Relaxed structures: Pm-3m RuAl(110) on Fm-3m Cu(110)

3 cells of RuAl(110) on 4 of Cu(110), with [1-11] along [1-10]; the film is strained by −2.2% and −2.2% in the plane and +1.7% along its normal. The learned potential PET-MAD placed the film on the substrate, for up to three pairs of terminations. DFT then relaxed up to 6 Å on each side of the interface, with the rest of the substrate held and the rest of the film rigid, and the same atoms of each slab alone.

The interface (18 Al, 40 Cu and 18 Ru atoms), relaxed in r2SCAN+rVV10:
76
Lattice="5.0479 0 0 0 7.1388 0 0 0 38.4" pbc="T T F"
Cu 1.266 1.783 7.32
Cu 3.789 1.783 7.32
Cu 1.266 5.352 7.32
Cu 3.789 5.352 7.32
Cu 0.004 3.568 8.456
Cu 2.528 3.568 8.456
Cu 0.004 7.137 8.456
Cu 2.528 7.137 8.456
Cu 1.267 1.785 9.753
Cu 3.791 1.785 9.753
Cu 1.267 5.354 9.753
Cu 3.791 5.354 9.753
Cu 0.001 0 10.988
Cu 2.525 0 10.988
Cu 0.001 3.569 10.988
Cu 2.525 3.569 10.988
Cu 1.262 1.785 12.226
Cu 3.786 1.785 12.226
Cu 1.262 5.354 12.226
Cu 3.786 5.354 12.226
Cu 2.524 3.581 13.496
Cu 5.045 3.579 13.495
Cu 2.525 7.13 13.495
Cu 5.046 7.128 13.496
Cu 1.26 1.785 14.725
Cu 3.785 1.785 14.715
Cu 1.259 5.354 14.757
Cu 3.783 5.354 14.783
Cu 0.013 3.678 16.038
Cu 2.502 7.031 16.036
Cu 2.528 3.671 16.054
Cu 5.035 7.037 16.054
Cu 1.254 1.785 17.076
Cu 3.778 1.784 17.073
Cu 3.779 5.355 17.556
Cu 1.255 5.355 17.651
Cu 0.15 0.267 18.53
Cu 2.68 0.273 18.455
Cu 2.356 3.304 18.53
Cu 4.873 3.297 18.455
Ru 3.776 1.784 20.323
Al 1.253 1.784 20.446
Ru 0.588 4.278 20.494
Ru 1.915 6.428 20.493
Al 3.127 4.169 20.618
Al 4.424 6.537 20.616
Ru 0.412 0.603 22.611
Al 2.928 0.605 22.583
Ru 2.092 2.965 22.611
Al 4.623 2.963 22.583
Al 1.252 5.353 22.747
Ru 3.776 5.353 22.687
Ru 3.776 1.784 24.739
Al 1.252 1.784 24.767
Ru 0.393 4.151 24.782
Al 2.917 4.153 24.789
Ru 2.11 6.556 24.782
Al 4.635 6.554 24.789
Ru 0.411 0.594 26.926
Al 2.933 0.594 26.911
Ru 2.093 2.974 26.926
Al 4.616 2.974 26.911
Al 1.251 5.353 26.911
Ru 3.776 5.353 26.926
Ru 3.776 1.784 29.032
Ru 0.411 4.163 29.032
Ru 2.093 6.543 29.032
Al 1.252 1.784 29.056
Al 2.934 4.163 29.056
Al 4.617 6.543 29.056
Al 2.936 0.596 31.141
Al 4.618 2.976 31.141
Al 1.253 5.355 31.141
Ru 0.414 0.596 31.172
Ru 2.096 2.976 31.172
Ru 3.779 5.355 31.172

The strained slab of Pm-3m RuAl(110) alone (18 Al and 18 Ru atoms), relaxed in r2SCAN+rVV10:
36
Lattice="5.0479 0 0 0 7.1388 0 0 0 24" pbc="T T F"
Al 1.25 1.781 6.69
Ru 3.774 1.781 6.66
Ru 0.409 4.16 6.66
Al 2.933 4.16 6.69
Ru 2.091 6.54 6.66
Al 4.615 6.54 6.69
Ru 0.409 0.59 8.81
Al 2.933 0.59 8.787
Ru 2.092 2.97 8.81
Al 4.616 2.97 8.787
Al 1.251 5.35 8.787
Ru 3.775 5.35 8.81
Al 1.25 1.78 10.936
Ru 3.774 1.78 10.915
Ru 0.409 4.16 10.915
Al 2.933 4.16 10.936
Ru 2.092 6.539 10.915
Al 4.616 6.539 10.936
Ru 0.409 0.59 13.073
Al 2.932 0.59 13.058
Ru 2.092 2.969 13.073
Al 4.615 2.969 13.058
Al 1.25 5.349 13.058
Ru 3.775 5.349 13.073
Al 1.251 1.78 15.203
Ru 3.775 1.78 15.178
Ru 0.409 4.159 15.178
Al 2.933 4.159 15.203
Ru 2.092 6.539 15.178
Al 4.616 6.539 15.203
Ru 0.413 0.592 17.319
Al 2.934 0.592 17.288
Ru 2.095 2.971 17.319
Al 4.617 2.971 17.288
Al 1.252 5.351 17.288
Ru 3.778 5.351 17.319
